Relaxed structures from a DFT study of a free-standing (001) film of 8 cation layers cut from rutile (P42/mnm) SnO2; bare

They can include metastable forms, forms that only their symmetry keeps from distorting, and reference structures, such as a clean host or a free molecule. Many lattices were held, and may come from another functional. Learned potentials proposed many of the starting structures, and made any amorphous part.

A film (16 O and 8 Sn atoms), relaxed in r2SCAN+rVV10:
24
Lattice="4.7479 0 0 0 4.7479 0 0 0 25.4" pbc="T T F"
O 1.388 1.374 6.989
O 3.404 3.39 6.989
Sn 0.021 0.008 7.297
Sn 2.395 2.382 8.552
O 3.82 0.958 8.775
O 0.971 3.807 8.775
O 1.472 1.458 10.246
O 3.318 3.306 10.246
Sn 0.021 0.008 10.381
Sn 2.395 2.382 11.834
O 3.844 0.934 11.941
O 0.946 3.831 11.942
O 1.47 1.457 13.458
O 3.32 3.307 13.458
Sn 0.021 0.008 13.566
Sn 2.395 2.382 15.019
O 3.846 0.932 15.154
O 0.944 3.833 15.154
O 1.447 1.433 16.625
O 3.344 3.332 16.625
Sn 0.022 0.008 16.848
Sn 2.396 2.382 18.103
O 3.763 1.017 18.411
O 1.031 3.749 18.411
